Relaxed surfaces of Zr2NiFe3 (P63/mmc)

Miller indices refer to the conventional cell with roughly a = 5.0 Å, c = 8.1 Å. A slab's termination, or an adsorbate's site, needn't be the most stable one. Unless it was free, the lattice is the bulk crystal's, which may come from another functional.

A (10-10) slab (18 Fe, 6 Ni and 12 Zr atoms), relaxed in r2SCAN:
36
Lattice="4.948 0 0 0 8.2405 0 0 0 26.4668" pbc="T T F"
Zr 0 4.658 7.599
Zr 0 7.703 7.599
Fe 2.474 6.18 7.659
Fe 1.186 2.06 8.306
Fe 3.762 2.06 8.306
Ni 2.474 0.011 8.881
Ni 2.474 4.11 8.881
Fe 1.206 6.18 9.674
Fe 3.742 6.18 9.674
Zr 0 0.509 10.398
Fe 2.474 2.06 10.401
Zr 0 3.611 10.398
Zr 2.474 4.644 11.802
Fe 0 6.18 11.789
Zr 2.474 7.716 11.802
Fe 1.251 2.06 12.514
Fe 3.697 2.06 12.514
Ni 0 0 13.233
Ni 0 4.12 13.233
Fe 1.251 6.18 13.952
Fe 3.697 6.18 13.952
Zr 2.474 0.524 14.665
Fe 0 2.06 14.677
Zr 2.474 3.596 14.665
Zr 0 4.63 16.068
Fe 2.474 6.18 16.066
Zr 0 7.731 16.068
Fe 1.205 2.06 16.793
Fe 3.743 2.06 16.793
Ni 2.474 4.131 17.586
Ni 2.474 8.23 17.586
Fe 1.186 6.18 18.161
Fe 3.762 6.18 18.161
Fe 2.474 2.06 18.807
Zr 0 0.538 18.868
Zr 0 3.583 18.868

A (0001) slab (24 Fe, 8 Ni and 16 Zr atoms, net moment 0.5 μB), relaxed in r2SCAN with the first 22 atoms held:
48
Lattice="4.948 0 0 0 8.5702 0 0 0 31.4811" pbc="T T F"
Ni 0 0 12.138
Ni 2.474 4.285 12.138
Zr 2.474 1.428 12.656
Zr 0 5.713 12.656
Fe 0 1.448 14.198
Fe 1.22 3.561 14.198
Fe 3.728 3.561 14.198
Fe 2.474 5.733 14.198
Fe 1.254 7.846 14.198
Fe 3.694 7.846 14.198
Zr 2.474 1.428 15.741
Zr 0 5.713 15.741
Ni 0 0 16.258
Ni 2.474 4.285 16.258
Zr 0 2.857 16.776
Zr 2.474 7.142 16.776
Fe 1.254 0.724 18.318
Fe 3.694 0.724 18.318
Fe 2.474 2.837 18.318
Fe 1.22 5.009 18.318
Fe 3.728 5.009 18.318
Fe 0 7.122 18.318
Zr 0 5.659 7.675
Ni 2.474 4.558 8.086
Ni 0 8.359 8.126
Zr 0 2.6 8.508
Zr 2.474 7.42 8.557
Fe 2.474 2.847 9.996
Fe 1.246 0.753 10.104
Fe 3.702 0.753 10.104
Fe 1.212 5.007 10.072
Fe 3.736 5.007 10.072
Fe 0 7.108 10.131
Zr 0 2.865 11.614
Zr 2.474 7.148 11.628
Zr 0 2.916 19.84
Zr 2.474 7.078 19.864
Ni 0 8.568 20.35
Ni 2.474 4.283 20.39
Zr 2.474 1.404 20.803
Zr 0 5.724 21.112
Fe 0 1.422 22.397
Fe 1.262 3.491 22.409
Fe 3.686 3.491 22.409
Fe 1.282 7.889 22.406
Fe 3.666 7.889 22.406
Fe 2.474 5.72 22.528
Zr 2.474 1.406 23.805

A (10-12) slab (24 Fe, 8 Ni and 16 Zr atoms), relaxed in r2SCAN:
48
Lattice="4.948 0 0 0 11.8893 0 0 0 26.6366" pbc="T T F"
Zr 0 3.484 7.733
Fe 1.225 0.733 8.026
Fe 3.723 0.733 8.026
Zr 2.474 9.989 8.263
Fe 0 6.156 8.475
Ni 2.474 2.633 8.894
Ni 0 8.558 8.919
Fe 0 11.032 9.342
Zr 2.474 7.116 9.416
Fe 1.227 4.579 9.851
Fe 3.721 4.579 9.851
Zr 0 1.96 10.274
Zr 2.474 0.2 10.509
Fe 1.265 9.479 10.821
Fe 3.683 9.479 10.821
Zr 0 6.887 11.192
Fe 2.474 3.006 11.376
Ni 2.474 5.489 11.816
Ni 0 11.407 11.861
Fe 2.474 7.949 12.284
Zr 0 4.105 12.457
Fe 1.252 1.475 12.839
Fe 3.696 1.475 12.839
Zr 2.474 10.748 13.212
Zr 0 9.01 13.424
Fe 1.222 6.393 13.797
Fe 3.726 6.393 13.797
Zr 2.474 3.763 14.179
Fe 0 11.808 14.353
Ni 0 2.379 14.82
Ni 2.474 8.351 14.776
Fe 0 4.862 15.26
Zr 2.474 0.981 15.444
Fe 1.209 10.278 15.815
Fe 3.739 10.278 15.815
Zr 0 7.668 16.128
Zr 2.474 5.908 16.363
Fe 1.247 3.289 16.786
Fe 3.701 3.289 16.786
Zr 0 0.752 17.22
Fe 2.474 8.725 17.294
Ni 0 5.236 17.742
Ni 2.474 11.199 17.717
Fe 2.474 1.711 18.161
Zr 0 9.769 18.373
Fe 1.249 7.135 18.61
Fe 3.699 7.135 18.61
Zr 2.474 4.385 18.903

A (11-20) slab (30 Fe, 10 Ni and 20 Zr atoms), relaxed in r2SCAN:
60
Lattice="8.2405 0 0 0 8.5702 0 0 0 27.3356" pbc="T T F"
Fe 6.18 0.658 7.605
Fe 2.06 7.913 7.606
Zr 0.488 1.473 8.692
Zr 3.632 1.473 8.692
Zr 4.608 7.098 8.693
Zr 7.753 7.098 8.693
Fe 6.18 2.87 8.752
Fe 2.06 5.7 8.752
Ni 0 4.285 8.985
Ni 4.12 4.285 8.985
Fe 6.18 0.727 9.923
Fe 2.06 7.843 9.923
Fe 2.06 3.517 9.982
Fe 6.18 5.053 9.982
Ni 0 0 11.139
Ni 4.12 0 11.139
Fe 2.06 1.441 11.159
Zr 4.64 2.833 11.225
Zr 7.721 2.833 11.225
Zr 0.52 5.737 11.226
Zr 3.601 5.737 11.226
Fe 6.18 7.13 11.159
Fe 6.18 0.708 12.443
Fe 2.06 3.554 12.429
Fe 6.18 5.016 12.429
Fe 2.06 7.862 12.443
Zr 0.525 1.412 13.668
Zr 3.596 1.412 13.668
Fe 6.18 2.824 13.668
Ni 0 4.285 13.668
Ni 4.12 4.285 13.668
Fe 2.06 5.746 13.668
Zr 4.645 7.158 13.668
Zr 7.716 7.158 13.668
Fe 6.18 0.708 14.892
Fe 2.06 3.554 14.907
Fe 6.18 5.016 14.906
Fe 2.06 7.862 14.892
Zr 4.64 2.833 16.11
Zr 7.721 2.833 16.11
Zr 0.52 5.737 16.11
Zr 3.601 5.737 16.11
Ni 0 0 16.197
Ni 4.12 0 16.197
Fe 2.06 1.441 16.177
Fe 6.18 7.13 16.176
Fe 6.18 0.727 17.413
Fe 2.06 3.517 17.354
Fe 6.18 5.053 17.354
Fe 2.06 7.843 17.413
Ni 0 4.285 18.351
Ni 4.12 4.285 18.351
Zr 0.488 1.473 18.644
Zr 3.632 1.473 18.644
Fe 6.18 2.87 18.583
Fe 2.06 5.7 18.583
Zr 4.608 7.098 18.643
Zr 7.753 7.098 18.643
Fe 6.18 0.658 19.731
Fe 2.06 7.913 19.73

A (10-11) slab (18 Fe, 6 Ni and 12 Zr atoms, net moment 0.8 μB), relaxed in r2SCAN with the first 12 atoms held:
36
Lattice="4.948 0 0 2.474 9.2881 0 0 0 25.7718" pbc="T T F"
Zr 2.474 7.112 11.302
Fe 2.474 4.175 11.362
Ni 2.474 1.679 11.697
Fe 4.948 8.471 12.031
Zr 4.948 5.534 12.091
Zr 4.948 0.56 12.725
Fe 1.22 3.172 13.289
Fe 3.728 3.172 13.289
Ni 2.474 5.334 13.597
Fe 3.728 7.496 13.905
Fe 6.168 7.496 13.905
Zr 2.474 0.82 14.47
Zr 4.948 9.11 7.632
Fe 4.948 6.111 7.695
Ni 4.948 3.576 8.132
Fe 4.948 1.118 8.252
Zr 2.474 7.419 8.317
Zr 2.474 2.684 8.781
Fe 3.697 5.176 9.531
Fe 6.199 5.176 9.531
Ni 4.948 7.346 9.814
Fe 1.23 0.199 10.094
Fe 3.718 0.199 10.094
Zr 4.948 2.763 10.667
Fe 4.948 2.164 15.148
Zr 4.948 5.093 15.075
Ni 2.474 8.97 15.479
Fe 2.474 6.485 15.806
Zr 2.474 3.516 16.07
Zr 4.948 7.842 16.462
Fe 1.246 1.165 17.078
Fe 3.702 1.165 17.078
Ni 4.948 3.45 17.254
Fe 3.683 5.59 17.638
Fe 6.213 5.59 17.638
Zr 2.474 8.168 18.075

A (10-13) slab (30 Fe, 10 Ni and 20 Zr atoms, net moment 1.1 μB), relaxed in r2SCAN with the first 19 atoms held:
60
Lattice="4.948 0 0 2.474 15.2698 0 0 0 26.3592" pbc="T T F"
Fe 3.694 13.384 11.156
Fe 6.202 13.384 11.156
Zr 2.474 0.742 11.304
Fe 4.948 4.555 11.922
Ni 2.474 8.055 12.125
Fe 4.948 11.555 12.328
Zr 4.948 0.098 12.946
Fe 1.254 2.726 13.094
Fe 3.694 2.726 13.094
Zr 2.474 5.37 13.231
Zr 4.948 7.132 13.332
Ni 4.948 13.886 13.281
Fe 3.728 9.776 13.469
Fe 6.168 9.776 13.469
Zr 2.474 12.404 13.616
Fe 2.474 0.947 14.234
Ni 4.948 4.447 14.438
Fe 2.474 7.947 14.641
Zr 4.948 11.76 15.259
Ni 2.474 15.137 7.722
Fe 2.474 3.547 7.789
Zr 4.948 7.316 8.332
Fe 3.7 9.91 8.6
Fe 6.196 9.91 8.6
Zr 4.948 14.492 8.646
Ni 2.474 5.754 8.726
Zr 2.474 12.554 8.729
Fe 1.272 1.758 8.853
Fe 3.676 1.758 8.853
Zr 4.948 4.33 8.985
Fe 2.474 8.102 9.594
Ni 4.948 11.726 9.722
Fe 2.474 15.178 10.06
Zr 2.474 3.714 10.635
Fe 1.212 6.337 10.771
Fe 3.736 6.337 10.771
Zr 4.948 8.964 10.934
Ni 4.948 2.238 10.97
Zr 2.474 10.712 11.05
Fe 3.705 14.385 15.449
Fe 6.191 14.385 15.449
Zr 4.948 1.805 15.493
Zr 2.474 3.545 15.632
Ni 2.474 10.272 15.572
Fe 1.261 6.17 15.791
Fe 3.687 6.17 15.791
Zr 4.948 8.785 15.908
Fe 2.474 12.606 16.646
Ni 2.474 0.796 16.856
Fe 4.948 4.416 16.968
Zr 2.474 8.194 17.567
Fe 3.75 10.738 17.669
Fe 6.146 10.738 17.669
Zr 4.948 0.011 17.812
Ni 4.948 6.773 17.831
Zr 4.948 13.265 17.877
Fe 1.227 2.615 17.97
Fe 3.721 2.615 17.97
Zr 2.474 5.208 18.229
Fe 4.948 8.945 18.789

A (11-22) slab (30 Fe, 10 Ni and 20 Zr atoms), relaxed in r2SCAN:
60
Lattice="8.5702 0 0 0 9.6119 0 0 0 25.6052" pbc="T T F"
Fe 2.892 0.481 7.658
Zr 6.991 1.936 8.318
Zr 5.802 6.697 8.345
Fe 3.667 4.635 8.591
Fe 4.989 9.413 8.649
Fe 0.699 9.479 8.568
Ni 4.282 2.17 8.692
Fe 7.923 4.646 8.656
Ni 8.521 7.004 8.76
Zr 2.841 7.505 8.789
Zr 1.392 2.671 8.857
Fe 5.759 4.034 9.625
Fe 7.127 8.858 9.634
Zr 2.86 0.536 10.44
Zr 1.465 5.344 10.403
Ni 4.309 5.816 10.647
Ni 8.563 1.019 10.658
Fe 3.56 3.393 10.681
Fe 7.847 3.39 10.67
Fe 0.739 8.211 10.702
Fe 5.021 8.178 10.675
Zr 5.75 1.403 10.995
Zr 7.149 6.21 10.992
Fe 1.447 2.766 11.727
Fe 2.842 7.552 11.712
Zr 5.7 4.065 12.557
Zr 7.159 8.862 12.571
Fe 3.564 2.121 12.777
Fe 7.846 2.114 12.827
Ni 0 4.518 12.803
Fe 0.724 6.921 12.778
Fe 5.006 6.914 12.828
Ni 4.285 9.324 12.802
Zr 1.412 0.173 13.034
Zr 2.871 4.97 13.048
Fe 5.728 1.483 13.892
Fe 7.123 6.27 13.878
Zr 1.421 2.825 14.613
Zr 2.821 7.632 14.61
Fe 7.832 0.824 14.903
Fe 3.55 0.857 14.93
Fe 0.723 5.645 14.936
Fe 5.01 5.642 14.924
Ni 0.007 8.017 14.947
Ni 4.261 3.219 14.958
Zr 7.105 3.692 15.202
Zr 5.711 8.499 15.165
Fe 1.443 0.177 15.971
Fe 2.811 5.001 15.98
Zr 7.179 6.365 16.748
Zr 5.729 1.53 16.816
Ni 0.049 2.031 16.845
Fe 0.647 4.389 16.949
Ni 4.288 6.865 16.913
Fe 4.903 4.4 17.014
Fe 3.581 9.235 16.956
Fe 7.871 9.168 17.037
Zr 2.769 2.338 17.26
Zr 1.579 7.1 17.287
Fe 5.678 8.554 17.947

A (21-30) slab (42 Fe, 14 Ni and 28 Zr atoms), relaxed in r2SCAN:
84
Lattice="8.2405 0 0 0 13.0913 0 0 0 25.7975" pbc="T T F"
Fe 6.18 5.587 7.594
Zr 4.636 12.314 7.683
Zr 7.725 12.314 7.683
Fe 2.06 4.324 7.839
Fe 2.06 10.747 7.901
Fe 6.18 1.349 8.282
Ni 4.124 9.455 8.304
Ni 8.237 9.455 8.304
Fe 6.18 7.966 8.351
Zr 0.484 6.573 8.545
Zr 3.637 6.573 8.545
Fe 2.06 13.012 8.656
Zr 4.619 3.601 9.011
Zr 7.742 3.601 9.011
Fe 6.18 10.372 9.132
Fe 2.06 2.361 9.378
Fe 2.06 8.818 9.436
Ni 0.023 0.941 9.654
Ni 4.097 0.941 9.654
Fe 6.18 6.05 9.866
Fe 6.18 12.627 9.949
Fe 2.06 4.667 10.143
Zr 0.514 11.21 10.271
Zr 3.607 11.21 10.271
Fe 6.18 1.903 10.724
Zr 4.644 8.378 10.766
Zr 7.716 8.378 10.766
Fe 2.06 0.495 11.039
Fe 2.06 7.009 10.975
Ni 0.007 5.6 11.222
Ni 4.113 5.6 11.222
Fe 6.18 4.183 11.51
Fe 6.18 10.768 11.558
Zr 0.513 2.852 11.798
Zr 3.607 2.852 11.798
Fe 2.06 9.312 11.831
Zr 4.643 0.048 12.368
Zr 7.717 0.048 12.368
Fe 6.18 6.51 12.362
Fe 2.06 5.123 12.647
Fe 2.06 11.73 12.635
Ni 0 10.286 12.899
Ni 4.12 10.286 12.899
Fe 6.18 2.357 13.15
Fe 6.18 8.842 13.162
Fe 2.06 0.971 13.435
Zr 0.523 7.432 13.429
Zr 3.597 7.432 13.429
Zr 4.633 4.629 13.999
Zr 7.728 4.629 13.999
Fe 6.18 11.26 13.966
Fe 2.06 9.804 14.239
Fe 2.06 3.298 14.288
Ni 4.128 1.881 14.576
Ni 8.233 1.881 14.576
Fe 6.18 0.472 14.822
Fe 6.18 6.986 14.758
Zr 0.524 12.194 15.031
Zr 3.596 12.194 15.031
Fe 2.06 5.578 15.073
Zr 4.634 9.362 15.527
Zr 7.727 9.362 15.527
Fe 6.18 2.814 15.655
Fe 2.06 7.945 15.848
Fe 2.06 1.431 15.931
Ni 4.143 6.539 16.144
Ni 8.218 6.539 16.144
Fe 6.18 5.12 16.419
Fe 6.18 11.754 16.361
Fe 2.06 10.2 16.666
Zr 0.499 3.88 16.786
Zr 3.621 3.88 16.786
Fe 6.18 7.56 17.141
Zr 4.604 0.908 17.252
Zr 7.757 0.908 17.252
Fe 2.06 12.606 17.446
Fe 2.06 6.132 17.516
Ni 0.004 11.117 17.494
Ni 4.117 11.117 17.494
Fe 6.18 9.825 17.897
Fe 6.18 3.157 17.958
Zr 0.516 8.258 18.114
Zr 3.604 8.258 18.114
Fe 2.06 1.894 18.204

A (20-21) slab (30 Fe, 10 Ni and 20 Zr atoms, net moment 0.2 μB), relaxed in r2SCAN with the first 20 atoms held:
60
Lattice="4.948 0 0 2.474 17.029 0 0 0 24.8922" pbc="T T F"
Zr 4.948 6.755 10.695
Ni 2.474 2.909 11.171
Zr 2.474 16.092 11.647
Fe 3.728 9.073 12.026
Fe 6.168 9.073 12.026
Zr 4.948 11.745 11.993
Fe 2.474 0.551 12.055
Ni 2.474 6.897 12.208
Zr 4.948 2.049 12.423
Fe 1.22 4.721 12.391
Fe 3.728 4.721 12.391
Fe 2.474 13.243 12.362
Zr 4.948 14.731 12.769
Ni 2.474 10.885 13.245
Zr 4.948 7.039 13.721
Fe 1.254 0.019 14.099
Fe 3.694 0.019 14.099
Zr 2.474 2.692 14.066
Fe 2.474 8.526 14.128
Ni 2.474 14.872 14.282
Zr 2.474 0.202 7.605
Zr 2.474 12.789 7.914
Fe 4.948 1.615 7.96
Fe 3.659 10.167 7.968
Fe 6.237 10.167 7.968
Zr 2.474 3.149 8.204
Ni 4.948 7.953 8.222
Fe 1.271 5.784 8.326
Fe 3.677 5.784 8.326
Fe 4.948 14.398 8.258
Zr 2.474 15.798 8.67
Ni 4.948 12.003 9.035
Zr 2.474 8.097 9.436
Zr 4.948 3.759 9.925
Fe 1.231 1.117 9.953
Fe 3.717 1.117 9.953
Fe 4.948 9.636 9.996
Ni 4.948 15.975 10.154
Fe 2.474 5.258 10.302
Fe 3.692 13.774 10.299
Fe 6.204 13.774 10.299
Zr 2.474 11.093 10.395
Fe 4.948 4.15 14.426
Zr 4.948 10.047 14.485
Fe 3.715 12.69 14.475
Fe 6.181 12.69 14.475
Zr 2.474 5.689 14.99
Ni 4.948 1.782 15.392
Zr 4.948 15.021 15.744
Fe 1.26 7.982 16.13
Fe 3.688 7.982 16.13
Fe 2.474 16.441 16.143
Ni 4.948 5.826 16.203
Zr 2.474 10.63 16.243
Zr 2.474 0.988 16.517
Fe 1.288 3.615 16.463
Fe 3.66 3.615 16.463
Fe 4.948 12.232 16.483
Zr 2.474 13.596 16.85
Ni 4.948 9.868 17.065

A (20-23) slab (42 Fe, 14 Ni and 28 Zr atoms, net moment 0.2 μB), relaxed in r2SCAN with the first 36 atoms held:
84
Lattice="4.948 0 0 2.474 20.9018 0 0 0 27.485" pbc="T T F"
Fe 1.22 5.932 11.538
Fe 3.728 5.932 11.538
Fe 2.474 16.365 11.562
Ni 2.474 18.88 11.687
Fe 4.948 0.493 11.812
Fe 3.694 10.926 11.835
Fe 6.202 10.926 11.835
Zr 4.948 3.392 12.287
Ni 4.948 12.995 12.531
Zr 4.948 17.593 12.494
Zr 4.948 8.398 12.568
Zr 2.474 1.697 12.776
Fe 3.694 15.065 13.227
Fe 6.202 15.065 13.227
Fe 2.474 4.596 13.251
Ni 2.474 7.111 13.376
Fe 2.474 9.626 13.501
Fe 3.728 20.059 13.525
Fe 6.168 20.059 13.525
Zr 2.474 12.525 13.976
Ni 4.948 1.227 14.221
Zr 4.948 5.824 14.184
Zr 2.474 17.531 14.258
Zr 4.948 10.83 14.465
Fe 1.254 3.296 14.917
Fe 3.694 3.296 14.917
Fe 4.948 13.729 14.94
Ni 4.948 16.244 15.065
Fe 1.22 8.29 15.214
Fe 3.728 8.29 15.214
Fe 4.948 18.759 15.191
Zr 2.474 0.756 15.665
Zr 2.474 5.762 15.947
Ni 2.474 10.36 15.91
Zr 2.474 14.957 15.873
Zr 2.474 19.963 16.155
Zr 4.948 1.763 7.72
Zr 4.948 16.318 7.903
Fe 4.948 19.075 8.282
Ni 2.474 0.608 8.369
Fe 2.474 3.156 8.511
Fe 3.724 13.625 8.58
Fe 6.172 13.625 8.58
Zr 2.474 6.059 9
Zr 2.474 20.064 9.1
Zr 2.474 11.067 9.193
Ni 2.474 15.634 9.163
Zr 4.948 4.329 9.453
Fe 4.948 7.24 9.862
Fe 3.725 17.685 9.857
Fe 6.171 17.685 9.857
Fe 1.217 1.785 10.144
Fe 3.731 1.785 10.144
Ni 4.948 9.731 10.084
Fe 4.948 12.234 10.114
Zr 4.948 15.161 10.627
Ni 2.474 3.874 10.848
Zr 2.474 8.465 10.805
Zr 4.948 20.176 10.88
Zr 2.474 13.466 11.109
Fe 4.948 1.96 16.645
Fe 3.739 12.444 16.615
Fe 6.157 12.444 16.615
Ni 4.948 4.454 16.777
Fe 4.948 6.979 16.847
Fe 3.7 17.417 16.899
Fe 6.196 17.417 16.899
Zr 4.948 9.915 17.291
Zr 2.474 3.17 17.623
Ni 4.948 19.47 17.599
Zr 4.948 14.981 17.655
Zr 2.474 8.174 17.945
Fe 1.225 0.566 18.193
Fe 3.723 0.566 18.193
Fe 2.474 11.128 18.324
Ni 2.474 13.635 18.362
Fe 1.289 5.707 18.497
Fe 3.659 5.707 18.497
Fe 2.474 16.05 18.475
Zr 2.474 18.767 18.862
Ni 4.948 7.851 19.133
Zr 4.948 12.335 19.219
Fe 1.238 9.851 19.851
Fe 3.71 9.851 19.851

A (11-21) slab (30 Fe, 10 Ni and 20 Zr atoms, net moment 0.5 μB), relaxed in r2SCAN with the first 21 atoms held:
60
Lattice="8.5702 0 0 4.2851 8.6039 0 0 0 26.8312" pbc="T T F"
Zr 2.857 2.028 11.498
Ni 8.57 2.523 11.647
Zr 5.713 3.019 11.796
Fe 5.009 0.2 12.223
Fe 10.018 4.497 12.239
Fe 0.724 0.19 12.256
Zr 5.713 5.974 12.683
Ni 8.57 6.47 12.831
Zr 11.427 6.966 12.98
Fe 3.561 4.146 13.407
Fe 7.846 4.136 13.44
Fe 7.122 8.443 13.424
Zr 7.142 1.316 13.867
Ni 4.285 1.812 14.016
Zr 1.428 2.308 14.165
Fe 5.733 3.785 14.609
Fe 5.009 8.092 14.592
Fe 9.294 8.082 14.625
Zr 9.999 5.262 15.052
Ni 4.285 5.758 15.201
Zr 7.142 6.254 15.35
Fe 9.196 1.517 7.603
Fe 9.956 5.966 7.648
Zr 5.723 7.438 8.041
Ni 8.54 7.806 8.34
Zr 11.372 8.428 8.284
Fe 2.847 1.236 8.712
Fe 3.553 5.57 8.676
Fe 7.854 5.533 8.794
Zr 7.035 2.823 9.032
Zr 10.022 3.695 9.333
Ni 4.246 3.2 9.415
Fe 0.719 0.917 9.858
Fe 5.054 0.925 9.873
Fe 5.713 5.218 9.852
Zr 10.039 6.659 10.347
Ni 4.292 7.207 10.431
Zr 7.157 7.665 10.659
Fe 7.121 0.577 11.028
Fe 7.846 4.823 11.041
Fe 3.554 4.866 11.071
Fe 3.573 3.449 15.826
Fe 7.843 3.413 15.788
Fe 11.405 7.71 15.818
Zr 2.883 0.621 16.187
Ni 8.587 1.07 16.398
Zr 5.769 1.637 16.527
Fe 10.032 3.062 16.985
Fe 9.338 7.34 16.975
Fe 4.995 7.362 16.984
Ni 8.524 5.074 17.44
Zr 5.718 4.622 17.482
Zr 2.745 5.445 17.8
Fe 3.635 2.725 18.072
Fe 7.894 2.706 18.127
Fe 7.114 7.028 18.129
Ni 4.195 0.431 18.442
Zr 11.347 8.461 18.559
Zr 1.383 0.859 18.783
Fe 4.868 6.775 19.233

A (11-23) slab (36 Fe, 12 Ni and 24 Zr atoms, net moment 3.1 μB), relaxed in r2SCAN with the first 29 atoms held:
72
Lattice="8.5702 0 0 4.2851 11.0902 0 0 0 26.017" pbc="T T F"
Zr 5.713 0.135 11.051
Fe 3.561 2.097 11.177
Fe 7.846 2.12 11.151
Fe 7.122 7.654 11.164
Zr 9.999 4.083 11.277
Ni 4.285 4.467 11.623
Zr 7.142 4.852 11.97
Fe 1.448 1.281 12.083
Fe 5.009 6.838 12.07
Fe 9.294 6.814 12.096
Zr 11.427 8.8 12.196
Ni 8.57 9.185 12.543
Zr 5.713 9.569 12.889
Fe 7.846 0.442 13.015
Fe 3.561 0.465 12.989
Fe 2.837 5.998 13.002
Zr 5.713 2.427 13.115
Ni 8.57 2.812 13.462
Zr 2.857 3.196 13.808
Fe 5.009 5.159 13.934
Fe 9.294 5.182 13.908
Fe 10.018 10.715 13.921
Zr 7.142 7.144 14.034
Ni 4.285 7.529 14.381
Zr 9.999 7.914 14.727
Fe 7.122 4.342 14.84
Fe 12.131 9.899 14.828
Fe 7.846 9.876 14.853
Zr 1.428 0.771 14.953
Fe 3.571 5.486 7.628
Zr 10.101 7.53 7.774
Ni 4.287 7.681 8.149
Zr 7.044 8.216 8.375
Fe 10.072 4.646 8.513
Fe 9.171 10.101 8.497
Fe 4.874 10.16 8.475
Zr 7.079 1.121 8.554
Ni 4.338 1.332 9.031
Zr 1.469 1.854 9.116
Fe 3.612 3.747 9.313
Fe 7.938 3.709 9.384
Zr 5.77 5.685 9.421
Fe 11.366 9.344 9.352
Ni 8.518 6.162 9.652
Fe 5.779 2.944 10.24
Zr 2.903 6.485 10.189
Fe 9.269 8.486 10.234
Fe 5.016 8.504 10.295
Zr 7.091 10.508 10.378
Ni 4.266 10.895 10.688
Ni 4.269 1.101 15.326
Zr 7.101 1.507 15.604
Fe 5.017 3.495 15.706
Fe 9.277 3.528 15.771
Zr 2.906 5.506 15.815
Fe 5.77 9.066 15.773
Ni 8.528 5.845 16.342
Zr 5.768 6.281 16.561
Fe 7.915 8.277 16.621
Fe 2.822 2.649 16.652
Fe 3.613 8.252 16.692
Zr 10.027 10.144 16.865
Ni 4.283 10.678 17.028
Fe 9.251 1.899 17.51
Fe 10.07 7.338 17.489
Zr 7.044 10.87 17.46
Fe 4.95 1.821 17.569
Zr 7.019 3.75 17.727
Ni 4.268 4.321 17.847
Zr 10.094 4.468 18.246
Fe 7.136 1.136 18.365
Fe 3.567 6.514 18.379
